Relaxed point defects in NaNbO3 (R3c)

Each is one defect in a periodic cell, named by the atoms that it adds and removes. Nearby atoms may have rearranged, and its site needn't be the most stable one. Unless it was free, the lattice is the bulk crystal's, which may come from another functional.

O in place of one Nb atom (Na12Nb11O37, charge -1), loosely relaxed in r2SCAN:
60
Lattice="5.4876 -6.3366 -4.5894 -2.7438 7.9207 -4.5894 5.4876 6.3366 4.5894" pbc="T T T"
O 2.852 1.476 -8.398
Nb 2.685 4.7 -6.682
O 3.873 3.545 -5.762
O 3.908 -0.439 -5.714
O 1.114 4.433 -5.642
Na 5.516 6.312 -5.424
Na -0.067 6.422 -5.352
Na 5.392 -3.339 -5.289
Na 2.754 1.543 -5.344
Nb 5.538 3.163 -4.462
Nb 2.715 7.913 -4.493
Nb 2.706 -1.594 -4.427
Nb -0.009 3.145 -4.424
O 7.123 2.754 -3.565
O 4.316 -2.042 -3.467
O 2.294 0.011 -3.456
O 4.361 2.034 -3.513
O 1.638 2.763 -3.52
O -0.496 4.794 -3.475
O 5.19 4.867 -3.527
O 1.472 6.76 -3.489
O 4.374 7.454 -3.515
O 4.919 -4.583 -3.409
O 7.1 -2.759 -3.413
O -1.355 7.687 -3.376
Na 2.785 4.754 -3.194
O 7.557 6.889 -3.236
Na 5.451 9.454 -3.204
Na 5.444 -0.007 -3.098
Na 8.241 4.692 -3.06
Na 0.014 9.514 -3.141
Nb 8.224 1.526 -2.101
Nb 2.733 1.631 -2.111
Nb 0.045 6.205 -2.076
Nb 5.38 6.361 -2.099
Nb 2.79 11.058 -2.096
O 1.091 10.616 -1.276
O 5.935 -1.54 -1.196
O 3.927 0.39 -1.203
O 6.548 1.181 -1.209
O 1.253 1.301 -1.159
O 8.612 3.219 -1.203
O 3.267 3.283 -1.202
O 1.161 5.051 -1.17
O 6.659 5.217 -1.224
O 3.84 5.968 -1.185
O 0.407 7.901 -1.233
O 5.947 7.987 -1.236
O 3.933 9.795 -1.192
O 9.226 0.39 -1.143
O 3.242 12.521 -1.139
Na 5.524 3.183 -0.784
Na 2.692 7.918 -0.763
Nb 2.773 4.699 0.236
O 2.264 6.374 1.044
O 5.053 1.576 1.059
O 7.031 3.534 1.071
O 4.38 4.383 1.157
O 4.369 8.306 1.17
Na 5.5 6.327 2.022

O in place of one Nb atom (Na12Nb11O37, charge -3), loosely relaxed in r2SCAN:
60
Lattice="5.4876 -6.3366 -4.5894 -2.7438 7.9207 -4.5894 5.4876 6.3366 4.5894" pbc="T T T"
O 2.733 1.208 -7.66
Nb 2.671 4.718 -6.747
O 3.889 3.578 -5.754
O 3.89 -0.437 -5.689
O 1.102 4.45 -5.642
Na 5.64 6.358 -5.36
Na 2.793 1.578 -5.319
Na -0.118 6.446 -5.34
Nb 0.022 3.144 -4.451
Nb 5.501 3.213 -4.481
Nb 2.742 7.885 -4.5
Nb 2.722 -1.568 -4.356
O 7.122 2.785 -3.582
O 4.962 -4.309 -3.495
O 4.371 2.014 -3.533
O 1.674 2.747 -3.544
O 5.121 4.851 -3.511
O 7.179 6.534 -3.463
O 1.431 6.777 -3.514
O -1.403 7.191 -3.451
O 4.314 7.494 -3.455
O 7.144 -2.697 -3.407
O 4.308 -1.801 -3.367
O 2.198 0.036 -3.444
O -0.421 4.668 -3.393
Na -0.236 9.375 -3.285
Na 5.603 9.368 -3.342
Na 2.757 4.793 -3.152
Na 5.522 0.067 -3.061
Na 8.322 4.691 -3.093
Nb 2.782 11.001 -2.152
Nb 2.739 1.636 -2.112
Nb 8.234 1.598 -2.113
Nb -0.002 6.269 -2.083
Nb 5.5 6.342 -2.098
O 6.028 7.99 -1.29
O 1.093 10.623 -1.282
O 5.989 -1.449 -1.191
O 3.924 0.397 -1.239
O 6.566 1.241 -1.209
O 3.273 3.289 -1.229
O 8.66 3.27 -1.209
O 1.177 5.102 -1.17
O 3.859 5.964 -1.222
O 0.401 7.925 -1.232
O 3.918 9.771 -1.177
O 9.228 0.453 -1.146
O 1.276 1.333 -1.107
O 6.595 5.166 -1.092
Na -0.037 3.107 -0.79
Na 2.701 7.898 -0.78
Na 5.503 3.178 -0.748
Nb 2.803 4.755 0.202
O 4.975 1.603 1.001
O 2.3 6.414 1.044
O 7.12 3.439 1.068
O 4.419 4.393 1.103
O 4.391 8.277 1.138
Na 5.495 6.362 2.067
O 6 4.586 3.303

O in place of one Nb atom (Na12Nb11O37, charge -5), loosely relaxed in r2SCAN:
60
Lattice="5.4876 -6.3366 -4.5894 -2.7438 7.9207 -4.5894 5.4876 6.3366 4.5894" pbc="T T T"
Nb 2.741 4.709 -6.782
O 3.926 3.534 -5.792
O 3.877 -0.417 -5.718
O 1.135 4.377 -5.715
Na 5.53 6.322 -5.662
Na 2.715 1.569 -5.46
Na -0.08 6.393 -5.263
Nb 2.765 7.87 -4.47
Nb 2.737 -1.554 -4.371
Nb 0.052 3.129 -4.45
Nb 5.491 3.151 -4.444
O 6.898 6.187 -3.809
O 5.091 -4.32 -3.551
O 4.339 1.905 -3.555
O 2.173 0.034 -3.473
O 1.707 2.784 -3.529
O 7.102 2.873 -3.475
O 4.387 7.525 -3.477
O 4.311 -1.811 -3.365
O 4.903 4.677 -3.423
O -0.367 4.754 -3.41
O 1.687 6.698 -3.426
O -0.884 7.498 -3.383
Na 5.721 9.352 -3.358
O 7.173 -2.603 -3.35
Na -0.088 9.572 -3.287
Na 5.568 0.038 -3.102
Na 8.385 4.723 -3.061
Na 2.704 4.75 -3.013
O 7.152 7.366 -2.964
Nb 5.584 6.303 -2.258
Nb -0.056 6.423 -2.187
Nb 2.75 1.598 -2.108
Nb 8.233 1.627 -2.078
Nb 2.764 11.068 -2.142
O 5.988 -1.441 -1.215
O 3.89 0.344 -1.179
O 1.204 1.342 -1.226
O 6.541 1.277 -1.22
O 3.289 3.186 -1.153
O 1.258 5.091 -1.153
O 6.672 5.146 -1.193
O 3.914 5.918 -1.211
O 1.089 10.618 -1.242
O 9.194 0.436 -1.124
O 8.699 3.267 -1.137
O 3.896 9.862 -1.125
O 0.56 7.867 -1.043
O 5.795 7.915 -1.017
Na -0.001 3.181 -0.854
Na 2.828 7.909 -0.793
Na 5.503 3.228 -0.726
Nb 2.773 4.858 0.098
O 5.016 1.586 1.04
O 7.119 3.46 1.068
O 4.401 4.377 1.126
O 2.351 6.481 1.064
O 4.365 8.405 1.265
Na 5.444 6.369 1.999
O 6.038 4.64 3.315

O in place of one Nb atom (Na12Nb11O37, charge -2, atomic moments summing to 0.9 μB), loosely relaxed in r2SCAN:
60
Lattice="5.4876 -6.3366 -4.5894 -2.7438 7.9207 -4.5894 5.4876 6.3366 4.5894" pbc="T T T"
O 2.776 1.243 -7.646
Nb 2.656 4.684 -6.754
O 3.869 -0.421 -5.758
O 3.869 3.575 -5.739
O 1.093 4.438 -5.65
Na 5.544 6.321 -5.427
Na -0.079 6.431 -5.373
Na 2.77 1.583 -5.252
Nb 0.008 3.147 -4.456
Nb 5.511 3.197 -4.48
Nb 2.739 7.885 -4.512
Nb 2.731 -1.56 -4.389
O 7.107 2.757 -3.57
O 4.965 -4.388 -3.48
O 2.225 0.048 -3.458
O 4.362 2.042 -3.511
O 1.637 2.763 -3.511
O 5.175 4.879 -3.526
O 7.331 6.649 -3.482
O 1.433 6.777 -3.5
O -1.429 7.375 -3.482
O 4.35 7.473 -3.487
O 7.15 -2.719 -3.386
O 4.318 -1.837 -3.416
O -0.461 4.733 -3.441
Na 5.548 9.409 -3.339
Na 2.783 4.766 -3.201
Na -0.12 9.416 -3.22
Na 5.508 0.065 -3.061
Na 8.285 4.642 -3.077
Nb 2.731 1.637 -2.099
Nb 8.244 1.563 -2.103
Nb 0.04 6.22 -2.082
Nb 5.419 6.353 -2.089
Nb 2.795 11.015 -2.141
O 6.013 7.991 -1.282
O 1.1 10.614 -1.284
O 5.945 -1.477 -1.192
O 3.927 0.407 -1.225
O 6.572 1.216 -1.198
O 8.649 3.245 -1.198
O 3.265 3.301 -1.216
O 1.164 5.081 -1.153
O 6.626 5.194 -1.186
O 3.834 5.984 -1.202
O 0.381 7.906 -1.231
O 3.922 9.766 -1.192
O 3.263 12.504 -1.237
O 9.229 0.418 -1.132
O 1.281 1.303 -1.092
Na -0.056 3.056 -0.77
Na 5.521 3.177 -0.768
Na 2.678 7.913 -0.756
Nb 2.805 4.725 0.234
O 5.01 1.592 1.013
O 7.094 3.496 1.058
O 4.424 4.402 1.121
O 2.295 6.396 1.051
O 4.383 8.295 1.153
Na 5.511 6.349 2.057

O in place of one Nb atom (Na12Nb11O37, charge -4, atomic moments summing to 0.8 μB), loosely relaxed in r2SCAN:
60
Lattice="5.4876 -6.3366 -4.5894 -2.7438 7.9207 -4.5894 5.4876 6.3366 4.5894" pbc="T T T"
Nb 2.697 4.67 -6.765
O 3.902 3.536 -5.776
O 3.89 -0.405 -5.725
O 1.108 4.401 -5.688
Na 5.478 6.288 -5.604
Na 2.725 1.57 -5.363
Na -0.082 6.402 -5.303
Nb 2.764 7.865 -4.489
Nb 2.743 -1.54 -4.399
Nb 0.027 3.154 -4.427
Nb 5.5 3.167 -4.432
O 7.053 6.27 -3.773
O 5.011 -4.397 -3.503
O 2.197 0.049 -3.471
O 4.341 1.946 -3.527
O 1.681 2.764 -3.522
O 7.101 2.857 -3.469
O 4.944 4.743 -3.462
O 4.479 7.517 -3.548
O 7.135 -2.657 -3.364
O 4.307 -1.842 -3.39
O -0.373 4.744 -3.397
O 1.731 6.702 -3.395
O -0.851 7.469 -3.421
Na -0.068 9.538 -3.257
Na 5.574 9.475 -3.335
Na 5.541 0.035 -3.113
O 7.339 7.349 -3.067
Na 8.399 4.646 -3.017
Na 2.714 4.716 -3.041
Nb -0.035 6.439 -2.187
Nb 5.48 6.359 -2.202
Nb 2.739 1.599 -2.095
Nb 8.24 1.582 -2.072
Nb 2.754 11.08 -2.149
O 6.709 5.208 -1.271
O 5.96 -1.456 -1.226
O 3.905 0.356 -1.161
O 1.214 1.34 -1.186
O 6.548 1.259 -1.222
O 3.29 3.214 -1.173
O 1.266 5.086 -1.162
O 3.921 5.947 -1.22
O 3.914 9.862 -1.151
O 1.087 10.632 -1.238
O 9.198 0.393 -1.12
O 8.684 3.239 -1.134
O 0.54 7.9 -1.057
O 5.836 7.936 -1.07
Na -0.026 3.156 -0.805
Na 5.519 3.244 -0.772
Na 2.793 7.927 -0.761
Nb 2.721 4.794 0.13
O 5.055 1.575 1.049
O 7.076 3.524 1.044
O 4.385 4.373 1.106
O 2.338 6.452 1.058
O 4.352 8.375 1.235
Na 5.462 6.361 1.991
O 6.021 4.643 3.319

Na in place of one O atom (Na13Nb12O35, charge +3), loosely relaxed in r2SCAN:
60
Lattice="5.4876 -6.3366 -4.5894 -2.7438 7.9207 -4.5894 5.4876 6.3366 4.5894" pbc="T T T"
Na 2.32 2.103 -6.766
Nb 2.85 4.957 -6.664
O 1.236 4.115 -5.956
O 3.874 3.525 -5.835
O 3.893 -0.418 -5.692
O 5.871 1.656 -5.744
Na 0.177 6.238 -5.487
Na 5.509 6.437 -5.352
Na 2.905 1.433 -4.839
Nb 2.701 -1.608 -4.393
Nb 0.01 3.168 -4.434
Nb 5.47 3.202 -4.409
Nb 2.713 7.963 -4.363
O 7.017 6.881 -3.56
O 6.952 -2.812 -3.511
O -0.367 4.817 -3.531
O 5.022 4.853 -3.509
O 1.503 6.809 -3.47
O 4.323 -2.171 -3.442
O 7.762 0.033 -3.389
O 1.561 2.681 -3.379
O 7.038 2.742 -3.422
O -1.329 7.557 -3.381
O 2.345 -0.062 -3.323
O 4.306 2.11 -3.334
O 4.252 7.553 -3.327
Na 5.339 9.558 -3.193
Na 5.442 0.098 -3.132
Na 8.241 4.76 -3.075
Na -0.091 9.489 -3.128
Na 2.701 4.766 -3.003
Nb 2.682 10.948 -2.201
Nb 8.214 1.647 -2.106
Nb 5.464 6.316 -2.141
Nb -0.028 6.377 -2.103
Nb 2.738 1.633 -1.991
O 3.947 0.415 -1.163
O 8.673 3.244 -1.206
O 6.704 5.209 -1.191
O 1.189 5.251 -1.156
O 3.934 9.902 -1.237
O 5.986 -1.484 -1.084
O 9.505 0.527 -1.129
O 6.689 1.182 -1.055
O 3.162 3.213 -1.078
O 3.926 5.867 -1.077
O 5.963 7.878 -1.115
O 1.171 10.72 -1.087
O 1.133 1.256 -0.953
Na 0.002 3.291 -0.982
Na 5.481 3.209 -0.901
Na 2.731 7.905 -0.772
Nb 2.857 13.97 -0.203
Nb 2.728 4.805 0.231
O 6.951 3.552 1.016
O 4.909 1.656 1.114
Na 5.478 6.386 1.115
O 4.27 8.391 1.082
O 4.263 4.37 1.261
O 6.166 4.706 3.292

Na in place of one O atom (Na13Nb12O35, charge +4, atomic moments summing to 0.9 μB), loosely relaxed in r2SCAN:
60
Lattice="5.4876 -6.3366 -4.5894 -2.7438 7.9207 -4.5894 5.4876 6.3366 4.5894" pbc="T T T"
Na 2.279 2.162 -6.795
Nb 2.89 4.979 -6.66
O 1.272 4.105 -5.899
O 3.872 3.52 -5.836
O 5.872 1.653 -5.738
O 3.282 6.443 -5.656
O 3.962 -0.474 -5.614
Na 0.193 6.239 -5.507
Na 5.54 6.439 -5.404
Na 2.868 1.411 -4.868
Nb -0.02 3.183 -4.439
Nb 5.464 3.217 -4.415
Nb 2.714 7.973 -4.366
O 6.983 6.926 -3.58
O 6.929 -2.798 -3.521
O -0.37 4.819 -3.524
O 5.028 4.858 -3.508
O 1.481 6.823 -3.48
O 4.259 -2.233 -3.362
O 7.749 0.036 -3.399
O 4.261 2.121 -3.353
O 7 2.736 -3.382
O 2.336 -0.075 -3.309
O 1.499 2.645 -3.323
O -1.398 7.505 -3.304
O 4.231 7.563 -3.281
Na 5.436 0.113 -3.159
Na -0.113 9.469 -3.155
Na 5.332 9.582 -3.239
Na 8.246 4.759 -3.09
Na 2.7 4.755 -3.021
Nb 5.458 6.347 -2.152
Nb 2.669 10.956 -2.218
Nb 8.205 1.659 -2.115
Nb 0.002 6.376 -2.1
Nb 2.775 1.64 -1.997
O 3.973 9.923 -1.269
O 3.983 0.407 -1.186
O 9.556 0.51 -1.203
O 8.688 3.217 -1.175
O 1.223 5.245 -1.172
O 6.763 5.239 -1.229
O 3.179 3.202 -1.057
O 3.963 5.846 -1.055
O 5.973 7.872 -1.093
O 1.184 10.695 -1.07
O 6.718 1.169 -1.022
Na 0.025 3.272 -1
O 1.194 1.232 -0.866
Na 5.499 3.217 -0.949
Na 2.729 7.905 -0.809
Nb 8.156 4.739 0.19
Nb 2.739 4.823 0.229
O 6.896 3.561 0.979
O 4.214 8.411 1.049
O 4.894 1.658 1.111
Na 5.461 6.411 1.105
O 4.238 4.384 1.318
O 6.184 4.689 3.309
Nb 5.602 6.052 4.361

Na in place of one Nb atom (Na13Nb11O36, charge -4), loosely relaxed in r2SCAN:
60
Lattice="5.4876 -6.3366 -4.5894 -2.7438 7.9207 -4.5894 5.4876 6.3366 4.5894" pbc="T T T"
Na 2.738 1.582 -9.052
Nb 2.732 4.669 -6.779
O 3.941 3.543 -5.762
O 3.845 -0.414 -5.729
O 1.137 4.417 -5.657
O 6.007 1.554 -5.641
Na 2.758 1.596 -5.36
Na 5.532 6.313 -5.349
Na -0.046 6.376 -5.294
Nb 2.725 -1.588 -4.387
Nb 0.022 3.18 -4.416
Nb 5.478 3.171 -4.383
Nb 2.758 7.838 -4.436
O 2.239 0.013 -3.461
O 4.331 1.926 -3.499
O 1.669 2.756 -3.527
O 7.108 2.839 -3.456
O 4.944 -4.52 -3.397
O 7.065 -2.696 -3.423
O 4.32 -1.905 -3.398
O -0.442 4.727 -3.405
O 4.933 4.719 -3.427
O 6.937 6.494 -3.428
O 1.65 6.68 -3.413
O -0.9 7.484 -3.386
O 4.356 7.52 -3.431
Na 8.285 4.767 -3.071
Na 5.499 9.473 -3.083
Na -0.009 9.562 -3.124
Na 5.501 0.003 -3.047
Na 2.714 4.741 -3.018
Nb 5.608 6.348 -2.172
Nb 2.722 1.584 -2.086
Nb 8.224 1.587 -2.086
Nb -0.06 6.427 -2.139
Nb 2.733 11.069 -2.137
O 1.131 1.304 -1.259
O 5.964 -1.489 -1.183
O 3.881 0.361 -1.154
O 9.252 0.359 -1.236
O 6.572 1.237 -1.183
O 3.236 3.179 -1.162
O 8.712 3.227 -1.168
O 1.194 5.082 -1.17
O 3.855 5.897 -1.165
O 5.972 7.959 -1.18
O 3.934 9.849 -1.181
O 1.109 10.631 -1.176
O 6.607 5.108 -1.075
Na 2.788 7.923 -0.784
Na -0.01 3.165 -0.721
Na 5.458 3.174 -0.71
Nb 2.726 4.846 0.103
O 5.024 1.568 1.077
O 7.087 3.477 1.088
O 4.33 4.315 1.14
O 2.265 6.438 1.071
O 4.338 8.324 1.13
Na 5.451 6.328 1.719
O 6.022 4.659 3.317

Nb in place of one O atom (Na12Nb13O35, charge +3), loosely relaxed in r2SCAN:
60
Lattice="5.4876 -6.3366 -4.5894 -2.7438 7.9207 -4.5894 5.4876 6.3366 4.5894" pbc="T T T"
O 3.937 1.48 -7.654
Nb 2.326 2.284 -6.723
O 1.117 3.935 -6.107
O 3.883 -0.739 -5.874
Na 0.013 6.229 -5.774
O 3.762 3.319 -5.611
Na 5.441 6.356 -5.635
O 5.72 1.403 -5.382
O 2.975 6.134 -5.338
Na 3.581 1.154 -4.809
Nb 0.06 3.214 -4.462
Nb 5.458 3.287 -4.529
Nb 2.698 7.939 -4.491
O -0.231 4.935 -3.669
O 4.38 -1.959 -3.454
O 5.106 4.917 -3.549
O 2.421 0.031 -3.414
O 7.044 2.815 -3.373
O 1.586 2.805 -3.327
Na 8.272 4.916 -3.31
O 7.001 6.977 -3.281
O 4.226 7.558 -3.258
Na 0.053 9.495 -3.345
O 7.145 -2.703 -3.238
Na 5.541 0.139 -3.155
Na 2.733 4.862 -3.233
O 1.426 7.122 -3.206
O 4.363 2.217 -3.11
Nb 5.498 -2.941 -2.307
Nb 8.181 1.692 -2.263
Nb 5.424 6.396 -2.228
Nb 2.809 10.991 -2.166
Nb 2.811 1.69 -2.077
Nb 0.08 6.287 -2.083
O 1.077 10.486 -1.266
O 6.621 0.957 -1.197
O 1.084 1.18 -1.156
O 1.231 5.135 -1.177
O 3.852 0.369 -1.077
O 9.348 0.426 -1.113
Na 5.489 3.113 -1.07
Na -0.091 3.242 -1.122
O 6.603 5.136 -1.1
O 3.923 5.848 -1.09
O 3.905 9.824 -1.129
O 6.092 7.841 -1.002
Na 2.654 7.881 -0.971
O 8.503 3.022 -0.931
O 3.129 3.105 -0.853
O 3.123 12.469 -0.813
Nb 8.093 4.787 0.067
Nb 2.883 4.81 0.235
Na 8.024 1.663 0.95
O 5.165 1.766 1.009
O 2.312 6.415 1.118
Na 5.574 6.483 1.091
O 4.318 8.481 1.231
O 4.362 4.469 1.349
O 7.095 3.719 1.367
Nb 5.454 6.324 4.397

Nb in place of one O atom (Na12Nb13O35, charge +5), loosely relaxed in r2SCAN:
60
Lattice="5.4876 -6.3366 -4.5894 -2.7438 7.9207 -4.5894 5.4876 6.3366 4.5894" pbc="T T T"
O 3.882 1.371 -7.667
Nb 2.219 2.127 -6.611
O 1.164 3.813 -6.209
O 3.653 3.298 -5.857
O 3.922 -0.734 -5.834
O 5.776 1.493 -5.498
Na 5.482 6.358 -5.51
O 3.041 6.205 -5.427
Na 3.731 1.144 -4.789
Nb 0.001 3.17 -4.421
Nb 5.65 3.207 -4.449
Nb 2.67 8.026 -4.421
O -0.243 4.924 -3.695
O 5.07 4.91 -3.6
O 2.439 0.045 -3.457
O 1.59 2.768 -3.4
O 7.145 2.876 -3.393
O 7.046 -2.711 -3.339
O 4.319 -2.034 -3.349
Na 8.302 4.933 -3.281
O 6.959 7.032 -3.288
O 1.38 7.086 -3.335
O 4.187 7.567 -3.273
O 4.397 2.283 -3.178
Na 2.725 4.813 -3.207
Na -0.031 9.488 -3.17
Na 5.534 0.097 -3.045
Nb 5.341 6.281 -2.257
Nb 5.521 -2.927 -2.214
Nb 8.226 1.617 -2.132
Nb 2.826 1.731 -2.088
Nb 0.066 6.259 -2.13
Nb 2.777 11.008 -2.141
O 1.048 10.578 -1.254
Na 2.785 -1.635 -1.207
O 3.924 0.419 -1.181
O 6.643 1.027 -1.175
O 1.228 5.172 -1.211
O 3.893 9.839 -1.161
O 9.395 0.431 -1.087
O 1.139 1.189 -1.107
O 6.61 5.149 -1.145
O 3.88 5.827 -1.12
Na 5.475 3.144 -0.968
Na -0.051 3.274 -0.984
O 6.003 7.8 -1.029
O 8.549 3.044 -0.942
O 3.119 3.166 -0.934
Na 2.709 7.848 -0.93
O 3.179 12.494 -0.844
Nb 8.082 4.803 0.07
Nb 2.831 4.824 0.273
Na 8.045 1.705 1.038
O 5.068 1.783 1.026
Na 5.588 6.448 1.05
O 2.287 6.455 1.095
O 4.341 8.452 1.239
O 7.003 3.73 1.293
O 4.31 4.478 1.349
Nb 5.557 6.297 4.417

Nb in place of one O atom (Na12Nb13O35, charge +7), loosely relaxed in r2SCAN:
60
Lattice="5.4876 -6.3366 -4.5894 -2.7438 7.9207 -4.5894 5.4876 6.3366 4.5894" pbc="T T T"
O 3.846 1.331 -7.63
Nb 2.256 2.075 -6.73
O 3.93 -0.69 -5.738
O 3.245 3.352 -5.67
Na 5.435 6.32 -5.557
O 5.685 1.534 -5.418
O 2.869 6.117 -5.33
Na 3.61 1.213 -4.709
Nb 2.573 7.932 -4.436
Nb 5.702 3.161 -4.342
O -0.243 4.904 -3.591
O 5.021 4.905 -3.569
O 7.744 0.15 -3.483
O 4.644 -4.52 -3.371
O 2.398 0.046 -3.357
O 6.923 7.008 -3.434
O 1.548 2.748 -3.31
O 7.177 2.882 -3.293
Na 2.688 4.782 -3.304
Na 0 9.456 -3.31
O 7.138 -2.632 -3.161
O 4.286 -1.917 -3.229
O 1.314 7.161 -3.219
O 4.133 7.52 -3.206
Na 5.493 0.154 -3.062
O 4.391 2.328 -3.094
Na 8.286 4.938 -3.136
Nb 5.56 -2.887 -2.284
Nb 5.336 6.287 -2.337
Nb 2.724 10.981 -2.19
Nb 2.766 1.816 -2.056
Nb 8.187 1.588 -2.033
Nb 0.053 6.227 -2.044
Na 2.821 -1.502 -1.259
O 9.483 0.306 -1.274
O 6.675 5.291 -1.165
O 4.06 9.903 -1.19
O 1.101 10.561 -1.154
O 3.952 0.477 -1.135
O 6.693 0.936 -1.072
O 1.249 5.18 -1.125
O 6.139 8.056 -1.101
O 4.004 5.909 -0.991
Na 2.697 7.876 -1.036
O 1.206 1.159 -0.945
O 8.558 3.037 -0.903
Na -0.074 3.214 -0.905
Na 5.477 3.178 -0.911
O 3.352 12.499 -0.936
O 3.09 3.188 -0.831
Nb 8.055 4.834 0.132
Nb 2.891 4.923 0.266
Nb 5.354 9.478 0.274
Na 5.565 6.427 1.033
Na 7.847 1.642 1.051
O 5.102 1.742 1.076
O 6.945 3.718 1.217
O 4.304 8.407 1.277
O 4.318 4.463 1.422
Nb 5.542 6.177 4.31

Nb in place of one O atom (Na12Nb13O35, charge +4, atomic moments summing to 0.9 μB), loosely relaxed in r2SCAN:
60
Lattice="5.4876 -6.3366 -4.5894 -2.7438 7.9207 -4.5894 5.4876 6.3366 4.5894" pbc="T T T"
O 3.903 1.477 -7.673
Nb 2.307 2.235 -6.628
O 1.155 3.903 -6.097
O 3.889 -0.741 -5.87
O 3.762 3.306 -5.63
Na 5.453 6.363 -5.632
O 5.742 1.405 -5.399
O 2.984 6.141 -5.355
Na 3.651 1.129 -4.778
Nb 5.502 3.283 -4.521
Nb 2.67 7.965 -4.491
Nb 0.022 3.216 -4.437
O -0.239 4.943 -3.681
O 5.13 4.938 -3.574
O 4.379 -1.963 -3.43
O 2.421 0.025 -3.421
O 7.048 2.812 -3.374
O 1.574 2.789 -3.34
Na 2.735 4.843 -3.256
Na 8.262 4.918 -3.306
O 6.986 7.056 -3.271
O 4.199 7.568 -3.256
Na 0.026 9.486 -3.327
O 7.138 -2.7 -3.229
Na 5.563 0.148 -3.153
O 1.423 7.105 -3.227
O 4.368 2.248 -3.113
Nb 5.492 -2.918 -2.289
Nb 8.182 1.669 -2.227
Nb 5.375 6.391 -2.237
Nb 2.812 10.982 -2.192
Nb 2.804 1.709 -2.092
Nb 0.093 6.271 -2.076
O 1.082 10.496 -1.267
Na 2.764 -1.672 -1.215
O 6.628 0.959 -1.191
O 1.228 5.12 -1.175
O 3.859 0.378 -1.101
O 9.373 0.437 -1.108
O 1.096 1.179 -1.136
Na 5.484 3.121 -1.074
Na -0.097 3.23 -1.088
O 6.598 5.151 -1.115
O 3.907 5.834 -1.11
O 3.896 9.831 -1.135
O 6.047 7.84 -1.006
Na 2.657 7.876 -0.967
O 8.501 3.023 -0.924
O 3.119 3.102 -0.853
O 3.142 12.478 -0.835
Nb 8.077 4.8 0.042
Nb 2.875 4.799 0.25
Na 8.059 1.655 0.962
O 5.133 1.77 0.997
O 2.326 6.416 1.117
Na 5.572 6.49 1.081
O 7.087 3.707 1.348
O 4.364 4.47 1.345
O 4.321 8.491 1.253
Nb 5.498 6.291 4.392

Nb in place of one O atom (Na12Nb13O35, charge +6, atomic moments summing to 0.9 μB), loosely relaxed in r2SCAN:
60
Lattice="5.4876 -6.3366 -4.5894 -2.7438 7.9207 -4.5894 5.4876 6.3366 4.5894" pbc="T T T"
O 4.002 1.241 -7.652
Nb 2.356 1.983 -6.835
O 3.912 -0.672 -5.73
O 3.318 3.347 -5.734
Na 5.422 6.319 -5.539
O 5.681 1.533 -5.412
O 2.917 6.148 -5.352
Na 3.553 1.254 -4.706
Nb 2.603 7.948 -4.418
Nb 5.675 3.155 -4.349
O -0.188 4.877 -3.606
O 7.701 0.159 -3.472
O 4.973 4.873 -3.519
O 4.711 -4.522 -3.421
O 6.938 6.861 -3.448
O 2.411 0.041 -3.339
O 1.579 2.738 -3.325
O 7.189 2.908 -3.326
Na 2.655 4.808 -3.288
Na 0.018 9.484 -3.292
O 7.105 -2.632 -3.207
O 4.232 -1.961 -3.181
Na 8.326 4.938 -3.221
O 1.416 7.109 -3.164
O 4.201 7.54 -3.249
O 4.414 2.284 -3.073
Na 5.45 0.118 -3.05
Nb 5.567 -2.923 -2.269
Nb 5.354 6.284 -2.324
Nb 2.711 11.025 -2.158
Nb 8.165 1.616 -2.05
Nb 0.035 6.229 -2.086
Nb 2.77 1.811 -2.037
O 9.428 0.32 -1.296
Na 2.766 -1.499 -1.216
O 6.165 8.088 -1.162
O 4.052 9.926 -1.176
O 1.064 10.574 -1.155
O 3.924 0.467 -1.075
O 6.656 1.006 -1.083
O 1.214 5.183 -1.1
O 6.646 5.289 -1.122
Na 2.673 7.907 -1.051
O 1.19 1.177 -0.987
O 3.967 5.956 -0.991
O 8.572 3.051 -0.906
Na -0.065 3.23 -0.888
Na 5.463 3.188 -0.874
O 3.278 12.521 -0.915
O 3.096 3.21 -0.845
Nb 8.066 4.832 0.148
Nb 2.859 4.954 0.247
Nb 5.391 9.427 0.232
O 5.101 1.729 1.122
Na 7.89 1.681 1.101
Na 5.565 6.387 1.106
O 6.913 3.728 1.215
O 4.316 8.384 1.244
O 4.284 4.46 1.41
Nb 5.482 6.248 4.34

Nb in place of one Na atom (Na11Nb13O36, charge +4), loosely relaxed in r2SCAN:
60
Lattice="5.4876 -6.3366 -4.5894 -2.7438 7.9207 -4.5894 5.4876 6.3366 4.5894" pbc="T T T"
Nb 2.726 1.562 -8.955
Nb 2.631 4.807 -6.744
O 3.694 -0.051 -5.703
O 5.953 1.622 -5.722
O 3.632 3.192 -5.729
O 1.082 4.34 -5.739
O 3.175 6.246 -5.636
Na 5.51 6.342 -5.501
Na -0.028 6.369 -5.396
Nb 2.704 1.559 -5.102
Nb 5.558 3.147 -4.426
Nb -0.091 3.221 -4.422
Nb 2.819 7.947 -4.394
O 2.292 0.119 -3.594
O 4.188 1.909 -3.593
O 1.7 2.656 -3.598
O 5.061 -4.726 -3.49
O 4.974 4.749 -3.467
O 6.998 6.725 -3.492
O -1.152 7.418 -3.459
O 4.333 -2.008 -3.435
O 1.543 6.747 -3.395
O 7.073 -2.756 -3.32
O 6.978 2.735 -3.34
O -0.421 4.689 -3.32
O 4.32 7.501 -3.299
Na 5.501 0.005 -3.116
Na 2.695 4.729 -3.143
Na 8.228 4.778 -3.126
Na -0.019 9.485 -3.128
Na 5.491 9.487 -3.11
Nb 5.447 6.179 -2.193
Nb 0.109 6.395 -2.155
Nb 8.285 1.522 -2.122
Nb 2.702 11.086 -2.105
Nb 2.741 1.543 -2.006
O 3.968 0.394 -1.162
O 9.445 0.426 -1.168
O 1.144 1.076 -1.171
O 3.11 3.196 -1.153
O 8.699 3.253 -1.194
O 6.665 5.09 -1.192
O 3.959 9.865 -1.181
O 1.064 10.602 -1.152
O 6.695 1.101 -1.083
O 3.943 5.881 -1.083
O 6.333 7.866 -1.135
O 3.126 12.623 -1.131
O 1.093 5.189 -1.043
Na 2.79 7.873 -0.889
Na 0.019 3.123 -0.805
Na 5.464 3.126 -0.789
Nb 8.189 4.646 0.109
Nb 2.712 4.73 0.225
O 5.063 1.58 1.144
O 4.294 8.314 1.095
O 7.046 3.623 1.163
O 4.315 4.26 1.184
O 2.329 6.376 1.167
Na 5.483 6.308 1.474
